Relaxed structures from a DFT study of interstitial H in amorphous InGaZnO4 of low density (5.53 g/cm³)

They can include metastable forms and reference structures, such as a clean host or a free molecule. Learned potentials proposed many of the starting structures, and made any amorphous part.

A periodic cell (Ga24HIn24O96Zn24, charge -1), relaxed in HSE06:
169
Lattice="13.1141 0 0 0 13.1141 0 0 0 13.1141" pbc="T T T"
Ga 7.25 3.462 0.031
Zn 6.429 7.553 0.029
O 5.457 3.065 0.267
H 0.854 5.856 0.303
O 11.982 0.575 0.461
In 9.508 6.317 0.523
O 7.786 1.744 0.622
Zn 0.517 10.182 0.59
O 11.737 10.569 0.564
O 2.096 2.418 0.749
O 3.593 5.261 0.695
O 11.363 5.543 0.71
Zn 1.745 4.373 0.776
O 6.442 9.337 0.912
O 6.051 12.302 0.891
O 3.712 8.267 1.028
In 7.661 11.052 1.026
O 8.104 4.718 1.066
Ga 4.673 9.904 1.053
O 2.18 12.391 1.284
O 6.109 6.613 1.746
Ga 4.282 6.664 1.661
Ga 2.55 1.001 1.828
In 10.767 9.155 1.799
O 9.747 0.457 1.886
Zn 4.646 3.156 2.037
O 4.391 1.11 2.094
O 9.265 10.497 2.111
Ga 11.561 0.691 2.248
O 9.341 7.564 2.247
O 12.419 7.713 2.228
Ga 8.337 1.532 2.373
Zn 12.293 5.7 2.418
O 1.24 9.811 2.355
O 0.836 4.596 2.641
O 4.194 10.833 2.582
Ga 2.378 11.204 2.704
O 11.708 2.43 2.911
Ga 7.604 4.547 2.89
In 5.432 12.614 2.917
In 7.341 7.771 3.034
O 8.865 3.111 3.209
O 1.593 1.292 3.328
O 6.052 3.736 3.278
O 3.396 6.509 3.292
O 6.915 11.197 3.287
Zn 0.445 2.779 3.372
O 7.11 0.804 3.524
Ga 0.103 8.875 3.453
O 12.297 12.788 3.532
O 3.383 3.65 3.563
Ga 2.293 5.08 3.664
O 11.669 9.858 3.788
Ga 10.537 3.418 3.894
O 8.011 5.952 3.949
Zn 9.853 6.63 3.906
O 5.527 8.308 3.935
Zn 8.764 10.885 3.931
O 11.167 5.163 3.964
O 2.027 11.637 4.426
O 8.043 9.103 4.59
Ga 11.539 11.507 4.607
Ga 4.478 7.063 4.676
In 6.053 10.094 4.803
In 0.893 0.202 4.955
In 4.866 3.617 5.026
O 0.435 8.101 5.084
O 9.838 11.818 5.21
Ga 6.792 1.07 5.288
O 4.994 1.59 5.429
O 0.287 2.194 5.436
O 1.738 5.487 5.36
O 4.964 11.828 5.362
O 5.163 5.636 5.632
O 10.454 3.293 5.746
O 10.359 7.261 5.662
O 3.429 8.045 5.795
Ga 1.788 7.25 5.978
Zn 3.088 11.626 5.987
O 12.656 12.043 6.003
O 7.235 2.672 6.127
Zn 1.345 3.712 6.216
Zn 8.869 8.453 6.197
In 11.013 5.334 6.405
Zn 12.025 8.133 6.367
O 7.36 12.893 6.499
Zn 3.575 1.319 6.76
O 3.115 3.247 6.809
O 2.121 0.123 6.851
O 6.021 9.726 6.875
In 12.003 2.167 6.963
O 12.706 4.19 7.083
In 9.238 12.29 7.232
In 8.907 2.92 7.251
Zn 4.321 8.872 7.309
O 7.685 7.296 7.439
In 5.936 6.002 7.497
O 11.928 9.581 7.497
O 8.988 9.997 7.517
In 5.678 11.928 7.451
O 10.163 1.318 7.575
O 3.561 10.626 7.618
Ga 12.575 11.254 7.635
Zn 6.091 2.165 7.706
O 9.421 4.863 7.736
O 11.864 6.7 7.832
O 1.522 7.244 7.758
Zn 0.36 5.686 8.106
O 4.967 0.685 8.169
O 5.413 4.015 8.162
O 10.968 11.854 8.404
In 7.284 9.453 8.526
O 4.635 7.328 8.551
O 12.642 1.191 8.68
Ga 8.666 6.231 8.652
In 3.409 3.749 8.87
Zn 10.518 9.906 8.872
O 0.821 11.448 8.85
O 7.553 2.662 8.958
Ga 2.574 10.808 9.131
In 1.418 0.439 9.179
O 1.659 4.794 9.185
Zn 2.712 7.44 9.207
O 6.468 11.221 9.243
O 7.027 5.703 9.424
O 8.695 13.074 9.361
In 10.814 0.467 9.625
O 2.907 1.937 9.724
Zn 11.682 7.391 9.674
O 9.706 7.122 9.823
Ga 6.441 4.025 9.95
Zn 4.576 0.441 10.147
O 2.382 9.239 10.088
O 3.049 12.281 10.056
Zn 5.712 7.103 10.243
O 7.025 8.445 10.243
O 11.913 9.271 10.33
Ga 8.013 1.568 10.423
O 9.259 9.858 10.531
O 4.673 4.375 10.6
Zn 7.71 11.895 10.614
Zn 0.557 9.779 10.838
Ga 1.206 5.4 10.861
O 12.737 6.251 10.906
O 2.636 6.633 11.047
Ga 8.693 8.153 10.991
O 6.493 0.627 11.051
O 0.775 0.893 11.225
O 9.731 1.576 11.176
O 7.466 3.373 11.343
O 11.329 12.348 11.345
In 2.36 2.076 11.821
O 2.138 4.178 11.861
In 10.779 10.276 11.885
Ga 3.883 5.353 11.962
O 4.97 6.962 11.975
O 3.852 0.618 12.118
O 0.925 11.344 12.115
In 2.969 8.456 12.169
Ga 12.921 12.825 12.226
Zn 2.869 11.988 12.28
O 8.13 7.13 12.379
O 8.679 11.781 12.423
O 0.883 8.611 12.523
O 3.839 10.332 12.572
In 9.914 0.335 12.839
In 12.561 7.081 12.908
O 10.69 8.163 12.851
In 5.698 0.967 13.055

A periodic cell (Ga24HIn24O96Zn24, charge -1), relaxed in r2SCAN:
169
Lattice="13.1141 0 0 0 13.1141 0 0 0 13.1141" pbc="T T T"
Ga 7.293 3.431 0.028
O 5.517 3.015 0.304
O 11.414 6.052 0.416
In 9.374 6.327 0.394
O 11.788 9.895 0.412
O 11.974 0.43 0.547
O 7.889 1.692 0.6
O 3.663 5.239 0.612
Zn 0.6 10.051 0.624
O 2.142 2.33 0.762
Zn 1.896 4.245 0.822
O 6.049 12.244 0.906
O 3.766 8.253 1.038
O 6.529 9.251 0.971
O 8.174 4.647 1.092
Ga 4.739 9.872 1.074
In 7.693 11.028 1.097
O 2.258 12.344 1.338
O 6.129 6.53 1.687
Ga 4.292 6.623 1.664
Ga 2.574 0.966 1.903
O 9.778 0.471 1.981
Zn 4.633 3.183 2.022
O 4.421 1.108 2.114
O 0.997 5.25 2.125
O 9.286 7.583 2.129
In 10.719 9.173 2.052
Zn 12.306 5.879 2.171
O 9.399 10.704 2.168
Ga 11.6 0.648 2.341
Ga 8.347 1.537 2.408
O 1.212 9.802 2.421
O 12.257 7.79 2.526
O 4.249 10.758 2.637
Ga 2.43 11.137 2.743
O 11.798 2.394 2.935
Ga 7.582 4.537 2.919
In 7.304 7.764 2.965
In 5.42 12.606 2.97
O 8.864 3.107 3.243
O 6.018 3.732 3.303
O 3.417 6.492 3.274
O 6.944 11.196 3.269
O 1.617 1.17 3.419
O 3.275 3.712 3.422
O 7.103 0.806 3.525
Ga 2.117 5.155 3.579
Ga 0.087 8.945 3.598
O 12.322 12.73 3.631
Zn 0.471 2.632 3.688
O 11.174 5.179 3.713
Ga 10.583 3.437 3.819
Zn 9.88 6.626 3.791
O 8.03 5.973 3.924
O 5.521 8.264 3.918
O 11.603 9.874 3.977
Zn 8.75 10.973 3.992
H 0.624 4.081 4.286
O 8.068 9.122 4.497
O 2.064 11.499 4.483
Ga 4.421 7.058 4.681
Ga 11.493 11.529 4.737
In 6.031 10.061 4.76
In 4.68 3.639 4.987
In 0.92 0.021 5.068
O 9.798 11.962 5.246
Ga 6.747 1.157 5.268
O 0.465 8.306 5.262
O 4.977 11.835 5.308
O 4.929 1.594 5.384
O 1.87 5.651 5.364
O 0.3 1.906 5.643
O 5.123 5.63 5.625
O 10.346 7.273 5.574
O 10.466 3.328 5.686
O 3.465 8.154 5.798
Zn 1.308 3.744 6.012
Ga 1.823 7.361 6.049
Zn 3.143 11.523 6.018
O 7.18 2.748 6.12
Zn 8.812 8.421 6.11
O 12.715 11.782 6.108
In 11.024 5.335 6.316
Zn 11.945 8.193 6.335
O 7.322 13 6.511
Zn 3.541 1.288 6.74
O 3.065 3.233 6.708
O 6.048 9.747 6.841
O 12.738 4.179 6.994
O 2.174 13.11 6.963
In 11.994 2.176 7.051
In 8.888 2.961 7.205
Zn 4.395 8.848 7.346
In 9.191 12.37 7.258
O 7.666 7.32 7.395
O 8.93 10.039 7.362
In 5.688 11.939 7.432
In 5.938 5.97 7.466
O 10.139 1.359 7.614
Zn 6.075 2.155 7.7
O 9.445 4.893 7.704
O 11.929 6.67 7.68
O 3.622 10.6 7.659
O 1.558 7.259 7.833
O 11.906 9.383 7.821
Ga 12.563 11.107 7.782
Zn 0.41 5.658 8.036
O 4.943 0.69 8.174
O 5.376 3.992 8.168
O 10.953 11.828 8.409
In 7.304 9.44 8.516
Ga 8.686 6.271 8.603
O 4.684 7.318 8.569
O 12.637 1.143 8.751
In 3.365 3.736 8.806
Zn 10.305 9.926 8.804
O 7.543 2.648 8.944
O 0.807 11.311 9.008
In 1.436 0.397 9.19
O 1.594 4.709 9.187
Zn 2.778 7.438 9.24
Ga 2.645 10.786 9.173
O 6.463 11.219 9.223
O 7.05 5.68 9.372
Zn 11.757 7.597 9.372
O 8.702 13.063 9.367
O 9.736 7.306 9.64
In 10.826 0.446 9.669
O 2.896 1.939 9.724
Ga 6.428 4.012 9.944
O 2.454 9.227 10.135
O 3.061 12.28 10.082
Zn 4.609 0.412 10.161
Zn 5.822 7.088 10.24
O 7.063 8.488 10.286
O 9.148 10.02 10.347
Ga 7.996 1.543 10.414
O 4.643 4.346 10.611
Zn 7.791 11.776 10.563
O 12.708 6.365 10.728
O 11.968 9.137 10.662
Ga 1.122 5.415 10.826
Zn 0.613 9.879 10.849
O 2.608 6.577 11.022
Ga 8.741 8.122 11.029
O 6.509 0.575 11.066
O 9.721 1.563 11.195
O 0.783 0.861 11.253
O 7.458 3.34 11.333
O 11.356 12.334 11.385
In 2.358 2.093 11.807
Ga 3.889 5.412 11.904
O 4.923 7.058 11.911
In 10.551 10.41 11.891
O 1.904 4.191 11.952
O 3.859 0.614 12.117
O 7.921 6.743 12.112
In 3.054 8.443 12.154
O 0.948 11.32 12.232
Ga 12.948 12.808 12.267
In 12.155 7.67 12.369
O 9.988 8.315 12.439
Zn 2.905 11.993 12.386
O 0.978 8.527 12.535
O 8.771 11.728 12.475
O 3.904 10.347 12.605
In 9.857 0.421 12.93
In 5.702 0.923 13.074
Zn 6.444 7.482 13.094

A periodic cell (Ga24HIn24O96Zn24, charge -1), relaxed in HSE06:
169
Lattice="13.1141 0 0 0 13.1141 0 0 0 13.1141" pbc="T T T"
Ga 7.335 3.41 0.043
O 11.408 6.002 0.346
O 5.578 2.959 0.366
In 9.385 6.314 0.43
O 11.949 0.481 0.528
O 11.725 10.193 0.499
O 7.982 1.699 0.592
O 3.684 5.244 0.57
Zn 0.526 10.061 0.631
O 2.202 2.33 0.765
Zn 1.916 4.245 0.799
O 6.483 9.322 0.889
O 6.099 12.324 0.922
O 3.737 8.229 1.022
O 8.17 4.651 1.11
Ga 4.695 9.851 1.064
In 7.677 11.041 1.074
O 2.234 12.36 1.34
Ga 4.308 6.614 1.643
O 6.142 6.591 1.672
Ga 2.553 0.968 1.928
O 9.774 0.41 1.992
In 10.699 9.185 1.989
Zn 4.663 3.099 2.081
O 1.021 5.242 2.118
Zn 12.324 5.877 2.101
O 9.285 7.573 2.14
O 4.382 1.082 2.199
O 9.311 10.629 2.179
Ga 11.588 0.624 2.335
Ga 8.37 1.502 2.412
O 12.26 7.817 2.404
O 1.206 9.809 2.414
O 4.229 10.773 2.603
Ga 2.413 11.147 2.736
Ga 7.597 4.502 2.942
O 11.758 2.358 2.961
In 7.32 7.724 3.015
In 5.429 12.596 2.953
O 8.863 3.077 3.248
O 6.011 3.756 3.342
O 3.458 6.457 3.259
O 6.909 11.186 3.295
O 1.565 1.171 3.418
O 7.098 0.812 3.522
O 3.273 3.695 3.455
Ga 0.061 8.926 3.544
Ga 2.132 5.148 3.569
O 11.159 5.169 3.564
O 12.311 12.705 3.621
Zn 0.422 2.627 3.7
Ga 10.577 3.458 3.813
Zn 9.899 6.6 3.797
O 8.043 5.944 3.934
O 5.53 8.258 3.925
O 11.581 9.842 3.949
Zn 8.727 10.938 3.999
H 0.602 4.087 4.297
O 8.046 9.095 4.528
O 2.079 11.532 4.472
Ga 4.428 7.048 4.675
Ga 11.491 11.495 4.714
In 6.017 10.049 4.777
In 4.662 3.656 5.01
In 0.898 0.015 5.062
O 0.447 8.266 5.201
O 9.802 11.92 5.247
Ga 6.776 1.169 5.266
O 1.876 5.652 5.346
O 4.974 11.813 5.356
O 4.974 1.641 5.455
O 10.348 7.228 5.592
O 0.276 1.89 5.656
O 10.465 3.41 5.687
O 5.118 5.636 5.651
O 3.459 8.15 5.765
Zn 1.304 3.74 6.003
Ga 1.818 7.365 6.015
Zn 3.127 11.528 6.033
O 7.243 2.736 6.131
Zn 8.804 8.384 6.128
O 12.719 11.741 6.082
Zn 11.953 8.194 6.314
In 11.01 5.337 6.415
O 7.336 12.994 6.501
O 3.058 3.231 6.72
Zn 3.539 1.284 6.753
O 6.035 9.724 6.85
O 2.16 0.003 6.957
O 12.749 4.174 7.033
In 12.015 2.189 7.081
In 8.91 2.977 7.234
In 9.201 12.38 7.237
Zn 4.367 8.84 7.328
O 7.667 7.276 7.411
O 8.923 10.021 7.375
In 5.703 11.946 7.424
In 5.927 5.97 7.489
O 10.161 1.382 7.593
Zn 6.086 2.164 7.683
O 11.97 6.684 7.666
O 3.588 10.574 7.666
O 9.464 4.881 7.802
O 1.58 7.29 7.801
O 11.889 9.382 7.811
Ga 12.555 11.099 7.765
Zn 0.452 5.676 8.029
O 4.956 0.687 8.176
O 5.376 3.996 8.181
O 10.952 11.841 8.379
In 7.293 9.444 8.502
O 4.676 7.322 8.572
Ga 8.671 6.271 8.66
O 12.637 1.147 8.77
In 3.379 3.71 8.808
Zn 10.293 9.954 8.806
O 7.54 2.659 8.954
O 0.79 11.308 8.995
In 1.424 0.386 9.205
O 1.682 4.777 9.172
Ga 2.62 10.77 9.174
O 6.48 11.224 9.204
Zn 2.761 7.423 9.253
Zn 11.768 7.625 9.337
O 8.718 13.073 9.341
O 7.035 5.681 9.401
In 10.827 0.446 9.661
O 2.873 1.938 9.727
O 9.758 7.305 9.66
Ga 6.428 4.011 9.959
Zn 4.586 0.4 10.143
O 3.038 12.273 10.062
Zn 5.838 7.143 10.225
O 2.42 9.219 10.15
O 7.13 8.487 10.26
Ga 8.008 1.55 10.404
O 9.185 10.03 10.389
Zn 7.814 11.785 10.549
O 4.647 4.334 10.629
O 12.741 6.344 10.659
O 11.969 9.132 10.667
Ga 1.142 5.384 10.822
Zn 0.591 9.907 10.859
O 6.527 0.576 11.049
O 2.608 6.574 11.066
Ga 8.805 8.155 11.051
O 9.725 1.559 11.177
O 0.794 0.843 11.265
O 7.454 3.339 11.346
O 11.363 12.351 11.354
In 2.345 2.081 11.815
Ga 3.957 5.468 11.889
O 4.948 7.097 11.893
In 10.58 10.444 11.909
O 1.796 4.132 11.952
O 3.868 0.612 12.099
O 7.979 6.817 12.149
In 2.982 8.449 12.173
O 0.927 11.33 12.235
In 12.153 7.582 12.286
Ga 12.926 12.815 12.274
Zn 2.875 12.004 12.41
O 10.079 8.339 12.481
O 8.774 11.755 12.477
O 0.903 8.521 12.557
O 3.842 10.337 12.613
In 9.844 0.446 12.931
In 5.72 0.924 13.017
Zn 6.464 7.543 13.084

A periodic cell (Ga24HIn24O96Zn24, charge -1), relaxed in r2SCAN:
169
Lattice="13.1141 0 0 0 13.1141 0 0 0 13.1141" pbc="T T T"
Zn 6.376 7.407 0.038
O 5.508 3.303 0.106
Ga 7.393 3.576 0.116
O 11.934 0.589 0.415
Zn 0.476 10.147 0.525
In 9.503 6.271 0.582
O 6.324 9.333 0.576
O 11.712 10.587 0.55
O 7.633 1.829 0.743
O 1.9 2.456 0.689
O 11.402 5.544 0.675
Zn 1.805 4.398 0.836
O 3.687 8.154 0.803
O 6.016 12.358 0.84
O 3.748 4.958 1.04
Ga 4.596 9.79 0.97
In 7.561 10.995 0.985
O 2.171 12.476 1.214
O 8.148 4.75 1.308
Ga 4.227 6.614 1.679
Ga 2.544 1.096 1.757
O 6.058 6.663 1.834
In 10.755 9.132 1.778
O 9.706 0.489 1.864
O 4.408 1.281 1.965
O 9.237 10.469 2.016
Ga 11.539 0.734 2.21
Zn 4.596 3.357 2.17
O 12.404 7.729 2.209
O 9.329 7.539 2.301
O 1.221 9.833 2.283
Zn 12.31 5.742 2.399
O 4.109 10.811 2.4
Ga 8.277 1.506 2.454
Ga 2.32 11.258 2.627
O 0.847 4.666 2.654
O 11.729 2.467 2.863
In 5.366 12.6 2.872
Ga 7.617 4.488 3.104
O 6.91 11.132 3.134
In 7.333 7.697 3.178
O 1.634 1.358 3.298
O 3.257 6.684 3.279
Zn 0.472 2.845 3.355
O 8.866 3.037 3.357
O 6.029 3.727 3.429
Ga 0.096 8.905 3.417
O 12.302 12.819 3.472
O 7.045 0.731 3.561
Ga 2.271 5.173 3.732
O 11.656 9.895 3.745
O 3.352 3.736 3.767
Zn 8.766 10.887 3.823
Ga 10.58 3.405 3.917
Zn 9.901 6.614 3.929
O 5.496 8.471 3.877
O 11.211 5.153 3.969
O 8.052 5.924 4.123
O 2.004 11.679 4.362
Ga 4.386 7.277 4.624
O 8.065 9.134 4.626
Ga 11.529 11.545 4.556
In 6.127 10.203 4.825
In 0.886 0.266 4.914
O 0.428 8.152 5.048
O 4.955 11.955 5.04
O 9.802 11.824 5.133
Ga 6.655 0.931 5.335
In 4.821 3.731 5.271
O 0.25 2.271 5.396
O 1.673 5.559 5.42
O 4.938 1.636 5.493
O 5.158 5.871 5.5
O 10.394 7.265 5.667
O 10.527 3.294 5.782
O 3.348 8.206 5.803
Zn 3.175 11.734 5.858
Ga 1.742 7.32 6.025
O 12.597 12.151 5.971
O 7.308 2.464 6.17
Zn 8.963 8.492 6.199
Zn 1.274 3.793 6.263
Zn 12.071 8.123 6.357
In 11.097 5.338 6.452
O 7.247 12.668 6.479
O 2.099 0.124 6.813
Zn 3.537 1.34 6.788
O 2.952 3.212 6.901
O 5.976 9.8 6.885
In 12.008 2.167 6.975
In 9.196 12.208 7.163
In 8.932 2.922 7.255
O 12.75 4.201 7.309
Zn 4.264 8.93 7.34
In 5.942 6.067 7.396
O 7.72 7.35 7.43
O 11.874 9.637 7.378
O 5.321 4.056 7.55
O 10.125 1.275 7.619
O 8.941 9.977 7.558
O 3.637 10.795 7.563
Ga 12.555 11.292 7.574
Zn 6.08 2.24 7.729
O 9.444 4.865 7.723
In 5.657 11.893 7.686
O 11.884 6.736 7.833
O 1.436 7.377 7.784
O 4.988 0.717 8.209
Zn 0.39 5.75 8.387
O 10.935 11.834 8.371
In 7.216 9.284 8.523
Ga 8.672 6.228 8.634
O 4.654 7.362 8.551
O 12.619 1.177 8.669
Zn 10.516 9.88 8.821
O 0.793 11.492 8.797
In 3.534 3.807 8.862
In 1.414 0.467 9.109
O 7.568 2.627 9.05
Ga 2.561 10.872 9.056
Zn 2.702 7.393 9.22
O 2.095 5.277 9.334
O 7.019 5.598 9.272
O 8.584 12.834 9.294
O 6.395 11.014 9.432
In 10.807 0.426 9.589
Zn 11.679 7.424 9.649
O 2.84 1.984 9.668
O 9.703 7.098 9.841
O 2.327 9.292 9.937
O 3.051 12.321 10.046
Zn 4.497 0.624 10.172
Ga 6.823 3.983 10.171
Ga 7.941 1.204 10.255
Zn 5.638 6.893 10.284
O 6.961 8.264 10.278
O 11.869 9.309 10.259
O 5.006 3.976 10.444
O 9.178 9.801 10.522
Zn 7.926 11.445 10.573
O 12.927 6.255 10.656
Zn 0.563 9.803 10.724
Ga 8.65 8.066 11.036
O 6.33 0.904 11.058
O 9.589 1.43 11.104
Ga 1.541 5.598 11.138
O 0.708 0.89 11.173
O 11.296 12.311 11.313
O 7.927 3.928 11.57
O 2.682 4.166 11.735
In 2.252 2.117 11.765
H 4.536 10.466 11.76
In 10.757 10.228 11.876
O 5.141 6.317 12.025
In 2.735 7.932 12.03
O 3.777 0.709 12.141
O 0.905 11.356 12.084
Zn 2.748 12.118 12.249
Ga 12.881 12.816 12.201
Ga 4.469 4.583 12.266
O 0.756 8.652 12.408
O 3.836 10.407 12.426
O 8.676 11.697 12.406
O 8.117 7.089 12.456
In 12.505 7.04 12.732
In 9.886 0.264 12.823
O 10.64 8.152 12.786
O 1.188 5.941 12.976
In 5.637 1.078 13.099

A periodic cell (Ga24HIn24O96Zn24, charge -1), relaxed in HSE06:
169
Lattice="13.1141 0 0 0 13.1141 0 0 0 13.1141" pbc="T T T"
Zn 6.396 7.424 0.033
O 5.501 3.307 0.094
Ga 7.385 3.584 0.112
O 11.918 0.571 0.404
O 6.317 9.359 0.534
Zn 0.471 10.148 0.535
O 11.704 10.576 0.546
In 9.507 6.282 0.596
O 1.903 2.448 0.695
O 11.399 5.551 0.681
O 7.6 1.854 0.763
Zn 1.827 4.399 0.836
O 3.697 8.145 0.799
Ga 4.592 9.793 0.942
O 6.043 12.384 0.855
O 3.763 4.968 1.047
In 7.559 10.995 0.978
O 2.17 12.475 1.222
O 8.147 4.761 1.298
Ga 4.252 6.616 1.688
O 9.693 0.507 1.835
Ga 2.543 1.089 1.765
O 6.075 6.705 1.835
In 10.757 9.13 1.778
O 4.405 1.273 1.969
O 9.229 10.449 2
Ga 11.518 0.744 2.195
Zn 4.606 3.342 2.177
O 12.391 7.733 2.243
O 9.332 7.54 2.309
O 1.217 9.831 2.294
Ga 8.267 1.508 2.45
Zn 12.317 5.74 2.405
O 4.113 10.808 2.375
Ga 2.329 11.249 2.622
O 0.866 4.664 2.651
O 11.714 2.47 2.859
In 5.381 12.593 2.862
Ga 7.631 4.489 3.094
O 6.914 11.121 3.13
In 7.344 7.692 3.202
O 1.633 1.363 3.301
Zn 0.457 2.836 3.337
O 8.868 3.039 3.345
O 3.286 6.674 3.284
O 6.037 3.748 3.429
Ga 0.088 8.915 3.433
O 12.277 12.839 3.464
O 7.05 0.727 3.569
Ga 2.286 5.173 3.727
O 11.655 9.914 3.739
O 3.37 3.743 3.784
Zn 8.772 10.869 3.811
Ga 10.575 3.408 3.924
Zn 9.909 6.611 3.94
O 5.518 8.461 3.911
O 11.207 5.148 3.96
O 8.059 5.921 4.114
O 2.007 11.687 4.346
Ga 11.52 11.563 4.546
Ga 4.395 7.274 4.637
O 8.066 9.131 4.633
In 6.129 10.21 4.819
In 0.887 0.266 4.904
O 4.968 11.966 4.997
O 0.43 8.165 5.064
O 9.795 11.814 5.138
Ga 6.665 0.924 5.34
In 4.844 3.744 5.263
O 0.232 2.259 5.399
O 1.669 5.561 5.402
O 4.969 1.668 5.533
O 5.162 5.872 5.519
O 10.394 7.25 5.689
O 10.523 3.307 5.789
O 3.349 8.197 5.806
Zn 3.192 11.763 5.834
Ga 1.744 7.315 6.021
O 12.595 12.156 5.95
O 7.342 2.441 6.18
Zn 1.269 3.784 6.238
Zn 8.949 8.476 6.206
Zn 12.071 8.126 6.376
In 11.083 5.335 6.477
O 7.241 12.658 6.491
O 2.111 0.135 6.767
Zn 3.534 1.361 6.796
O 2.929 3.217 6.928
O 5.976 9.815 6.877
In 12.007 2.173 6.979
In 9.185 12.187 7.161
In 8.939 2.922 7.269
O 12.74 4.196 7.291
Zn 4.258 8.949 7.333
In 5.911 6.066 7.417
O 7.695 7.336 7.431
O 11.888 9.649 7.386
O 5.304 4.058 7.55
O 10.138 1.296 7.628
O 8.941 9.962 7.575
O 3.654 10.823 7.554
Ga 12.549 11.311 7.554
Zn 6.081 2.243 7.711
O 9.435 4.862 7.737
In 5.664 11.896 7.708
O 11.901 6.724 7.835
O 1.467 7.33 7.783
O 4.994 0.711 8.212
Zn 0.408 5.725 8.357
O 10.926 11.846 8.351
In 7.206 9.279 8.505
Ga 8.648 6.223 8.635
O 4.649 7.377 8.557
O 12.611 1.195 8.679
O 0.794 11.547 8.75
Zn 10.534 9.887 8.825
In 3.518 3.797 8.867
Ga 2.543 10.907 9.022
In 1.395 0.488 9.134
O 7.559 2.626 9.052
O 7.002 5.591 9.271
Zn 2.69 7.423 9.256
O 8.585 12.84 9.289
O 2.061 5.224 9.352
O 6.415 11.003 9.422
In 10.8 0.427 9.578
O 2.826 1.987 9.681
Zn 11.674 7.385 9.659
O 9.691 7.098 9.823
O 2.308 9.328 9.88
O 3.031 12.337 10.037
Zn 4.49 0.627 10.172
Ga 6.804 3.977 10.167
Ga 7.94 1.206 10.254
Zn 5.638 6.906 10.288
O 6.978 8.263 10.256
O 11.887 9.286 10.259
O 4.988 3.986 10.436
O 9.205 9.8 10.556
Zn 7.944 11.44 10.571
O 12.895 6.221 10.697
Zn 0.591 9.767 10.743
Ga 8.655 8.068 11.024
O 6.332 0.914 11.061
O 9.591 1.414 11.097
Ga 1.506 5.547 11.129
O 0.712 0.896 11.192
O 11.295 12.3 11.298
O 7.907 3.918 11.563
H 4.526 10.46 11.744
In 2.26 2.107 11.781
O 2.673 4.153 11.761
In 10.801 10.198 11.868
O 5.156 6.314 12.029
O 3.782 0.711 12.144
In 2.693 7.833 12.091
O 0.893 11.354 12.088
Zn 2.743 12.116 12.245
Ga 12.872 12.811 12.19
Ga 4.468 4.588 12.264
O 0.751 8.637 12.432
O 3.844 10.435 12.422
O 8.647 11.726 12.411
O 8.145 7.109 12.46
In 12.503 7.022 12.734
In 9.893 0.244 12.804
O 10.666 8.143 12.803
O 1.207 5.953 12.968
In 5.639 1.08 13.095
